Relaxed structures: I41/amd HfSiO4(101) on I-42m Ag2ZnSnS4(103)

2 cells of HfSiO4(101) on 1 of Ag2ZnSnS4(103), with [1-1-1] along [010]; the film is strained by +0.2% and −4.7% in the plane and +2.2% along its normal. The learned potential PET-MAD placed the film on the substrate, for up to three pairs of terminations. DFT then relaxed up to 6 Å on each side of the interface, with the rest of the substrate held and the rest of the film rigid, and the same atoms of each slab alone.

The strained slab of I41/amd HfSiO4(101) alone (20 Hf, 80 O and 20 Si atoms), relaxed in r2SCAN+rVV10:
120
Lattice="5.4507 0 0 -2.7253 10.1865 0 0 0 34.56" pbc="T T F"
O 5.294 0.38 6.715
O 2.824 3.438 6.733
O 1.206 5.473 6.715
O -1.264 8.532 6.733
Hf 4.222 2.038 6.926
Hf 0.134 7.132 6.926
O 2.643 0.804 7.296
O -1.445 5.897 7.296
Si 1.606 4.137 7.518
Si 2.969 9.23 7.518
O 0.295 3.145 7.619
O 1.657 8.238 7.619
Si 2.758 0.911 8.868
Si -1.33 6.004 8.868
O 4.066 1.897 8.959
O -0.022 6.991 8.959
O 1.744 4.23 9.201
O -2.344 9.323 9.201
O 1.532 1.504 9.711
O -1.041 4.677 9.709
O 2.894 6.597 9.711
O 0.322 9.77 9.709
Hf 0.08 2.96 9.961
Hf 1.443 8.054 9.961
Hf 2.68 4.871 11.083
Hf -1.407 9.965 11.083
O -0.178 1.216 11.425
O 3.781 3.131 11.428
O 1.185 6.309 11.425
O -0.307 8.224 11.428
O 1.002 3.616 11.69
O 2.365 8.71 11.69
O 2.687 0.829 12.203
Si 3.99 1.754 12.234
O -1.401 5.922 12.203
Si -0.098 6.847 12.234
Si 1.102 3.71 13.316
O 2.407 4.631 13.346
Si 2.464 8.803 13.316
O -1.681 9.724 13.346
O 4.102 1.855 13.853
O 0.014 6.949 13.853
O -0.186 4.246 14.134
O 1.177 9.339 14.134
O 1.327 2.363 14.163
O 2.69 7.457 14.163
Hf 2.403 0.596 14.461
Hf 3.766 5.689 14.461
Hf -0.397 2.562 15.599
Hf 0.966 7.655 15.599
O 0.679 0.794 15.894
O 3.558 4.005 15.925
O 2.041 5.887 15.894
O -0.53 9.099 15.925
O 3.353 1.305 16.205
O -0.735 6.398 16.205
O 0.966 3.617 16.71
Si 2.268 4.542 16.742
O 2.328 8.71 16.71
Si -1.82 9.635 16.742
Si 3.468 1.404 17.824
Si -0.62 6.498 17.824
O 4.774 2.326 17.854
O 0.686 7.419 17.854
O 2.381 4.643 18.36
O -1.708 9.737 18.36
O 2.181 1.941 18.642
O 3.543 7.034 18.642
O 3.694 0.058 18.67
O -0.394 5.151 18.67
Hf 0.682 3.384 18.968
Hf 2.045 8.477 18.968
Hf 1.97 0.256 20.106
Hf 3.333 5.35 20.106
O 0.474 1.7 20.432
O 4.408 3.582 20.401
O 1.837 6.794 20.432
O 0.32 8.675 20.401
O 1.632 4.093 20.712
O -2.456 9.186 20.712
O 3.333 1.312 21.218
Si 4.635 2.237 21.249
O -0.755 6.405 21.218
Si 0.547 7.33 21.249
Si 1.747 4.192 22.331
Si -2.341 9.286 22.331
O 1.69 0.021 22.361
O 3.053 5.114 22.361
O 4.747 2.338 22.868
O 0.659 7.431 22.868
O 1.959 2.816 23.134
O 0.47 4.734 23.141
O 3.321 7.91 23.134
O 1.833 9.828 23.141
Hf 3.063 1.078 23.485
Hf -1.025 6.172 23.485
Hf 0.208 2.986 24.606
Hf 1.571 8.079 24.606
O 1.337 1.273 24.856
O 4.213 4.448 24.853
O 2.699 6.367 24.856
O 0.125 9.541 24.853
O 4.002 1.724 25.355
O -0.086 6.817 25.355
O 1.68 4.052 25.6
O -2.408 9.146 25.6
Si 2.986 5.039 25.699
Si -1.102 10.132 25.699
O -0.006 2.803 26.941
O 1.357 7.896 26.941
Si 4.134 1.811 27.044
Si 0.046 6.904 27.044
O 1.741 0.053 27.269
O 3.104 5.146 27.269
Hf 1.522 3.91 27.632
Hf 2.884 9.004 27.632
O 4.537 0.474 27.836
O 2.914 2.507 27.821
O 0.449 5.567 27.836
O -1.174 7.6 27.821

The interface (14 Ag, 20 Hf, 80 O, 28 S, 20 Si, 7 Sn and 7 Zn atoms), relaxed in r2SCAN+rVV10:
176
Lattice="5.4507 0 0 -2.7253 10.1865 0 0 0 57.6" pbc="T T F"
S 1.032 1.687 6.596
S -1.347 8.091 6.918
Ag 2.618 3.295 7.197
Zn -0.5 10.043 7.441
Ag 0.082 6.879 8.324
S 4.274 4.334 8.475
Sn -0.104 2.15 8.704
S 4.023 0.118 8.927
Ag 3.091 8.366 9.196
S 1.569 6.302 10.093
Zn 2.744 4.3 10.294
S 1.408 2.406 10.608
Ag 2.739 0.291 11.096
S -1.397 8.453 11.641
Sn 0 6.497 11.931
S 4.054 4.542 12.22
Ag 0 2.498 12.743
S 4.122 0.399 13.226
Zn 2.725 8.685 13.556
S 1.397 6.784 13.887
Ag 2.725 4.685 14.369
S 1.328 2.641 14.892
Sn 2.725 0.686 15.182
S -1.397 8.917 15.471
Ag 0 6.873 15.995
S 4.122 4.774 16.477
Zn 0 2.873 16.807
S 4.122 0.973 17.138
Ag 2.725 9.06 17.62
S 1.328 7.016 18.144
Sn 2.725 5.061 18.433
S 1.328 3.105 18.723
Ag 2.725 1.061 19.246
S -1.328 9.149 19.728
Zn 0 7.248 20.059
S -1.328 5.348 20.389
Ag 0 3.249 20.871
S 4.054 1.205 21.395
Sn 2.725 9.436 21.684
S 1.328 7.48 21.974
Ag 2.725 5.436 22.497
S 1.397 3.337 22.979
Zn 2.745 1.453 23.321
S -1.297 9.722 23.62
Ag 0.129 7.713 24.257
S -1.313 5.612 24.508
Sn 0.016 3.643 24.942
S 4.059 1.703 25.267
Ag 2.705 9.829 25.692
Zn 2.672 5.752 26.285
S 1.523 7.745 26.336
S 1.254 4.04 26.983
Ag 2.359 1.89 27.184
S -1.014 9.775 27.613
S -1.34 6.159 28.026
Sn 0.359 7.853 28.516
O 3.735 3.199 29.921
O 0.902 6.341 29.936
O 2.298 8.327 29.9
Hf -1.98 10.063 29.925
Hf -0.611 4.8 29.964
O 2.084 1.234 30.28
O 1.036 3.708 30.408
O -0.404 8.653 30.381
O 4.676 0.877 30.682
Si 3.421 1.901 30.805
Si 2.153 6.959 30.788
O 3.442 5.991 30.923
Si 0.923 3.746 31.994
Si -0.479 8.827 31.995
O -1.823 9.721 32.048
O -0.386 4.688 32.126
O 1.955 7.072 32.422
O 3.442 2.011 32.461
O 0.721 2.358 32.792
O 0.772 9.445 32.792
O 2.159 4.319 32.857
O -0.692 7.492 32.852
Hf 5.01 0.671 33.131
Hf 3.642 5.755 33.135
Hf 2.382 2.604 34.247
Hf 1.006 7.695 34.246
O 1.28 0.849 34.578
O 3.862 4.038 34.605
O -0.087 5.954 34.6
O 2.498 9.137 34.586
O 4.064 1.336 34.863
O 2.689 6.442 34.86
O 1.002 3.649 35.37
Si -0.301 4.574 35.401
O -0.361 8.742 35.37
Si -1.664 9.667 35.401
Si 3.95 1.436 36.484
O 2.644 2.358 36.513
Si 2.587 6.529 36.484
O 1.282 7.451 36.513
O -0.413 4.675 37.02
O -1.776 9.769 37.02
O 3.724 0.09 37.33
O -0.213 1.973 37.301
O 2.361 5.183 37.33
O -1.576 7.066 37.301
Hf 1.285 3.416 37.628
Hf -0.077 8.509 37.628
Hf -0.002 0.288 38.766
Hf -1.365 5.381 38.766
O 1.494 1.732 39.092
O 3.01 3.614 39.061
O 0.131 6.825 39.092
O 1.647 8.707 39.061
O 0.336 4.125 39.372
O -1.027 9.218 39.372
O 4.086 1.344 39.877
Si 2.783 2.269 39.909
O 2.723 6.437 39.877
Si 1.42 7.362 39.909
O 0.277 0.052 41.021
Si 0.22 4.224 40.991
O -1.085 5.146 41.021
Si -1.143 9.317 40.991
O 2.671 2.37 41.528
O 1.308 7.463 41.528
O -0.006 2.878 41.837
O 1.508 4.761 41.809
O -1.368 7.971 41.837
O 0.145 9.854 41.809
Hf 4.369 1.111 42.135
Hf 3.006 6.204 42.135
Hf 1.719 3.076 43.273
Hf 0.356 8.169 43.273
O 0.643 1.308 43.568
O 3.215 4.52 43.599
O -0.72 6.401 43.568
O 1.852 9.613 43.599
O 3.42 1.82 43.879
O 2.057 6.913 43.879
O 0.356 4.131 44.385
Si -0.947 5.057 44.416
O -1.007 9.225 44.385
Si -2.309 10.15 44.416
Si 3.304 1.919 45.498
O 1.999 2.84 45.528
Si 1.941 7.012 45.498
O 0.636 7.934 45.528
O 0.304 0.065 46.035
O -1.059 5.158 46.035
O 3.093 0.543 46.3
O 4.581 2.461 46.308
O 1.73 5.636 46.3
O 3.219 7.554 46.308
Hf 0.626 3.898 46.652
Hf -0.737 8.991 46.652
Hf 4.843 0.713 47.773
Hf 3.481 5.806 47.773
O 0.839 2.174 48.02
O 2.352 4.093 48.023
O -0.524 7.268 48.02
O 0.989 9.186 48.023
O -0.313 4.544 48.522
O -1.676 9.637 48.522
O 3.371 1.779 48.767
O 2.008 6.872 48.767
Si 2.065 2.766 48.866
Si 0.702 7.859 48.866
O 5.057 0.529 50.108
O 3.694 5.623 50.108
Si -0.445 4.631 50.211
Si -1.808 9.724 50.211
O 1.948 2.873 50.436
O 0.585 7.966 50.436
Hf 3.53 1.637 50.8
Hf 2.167 6.73 50.8
O 2.137 0.234 50.988
O -0.848 3.293 51.003
O 0.774 5.327 50.988
O -2.211 8.386 51.003
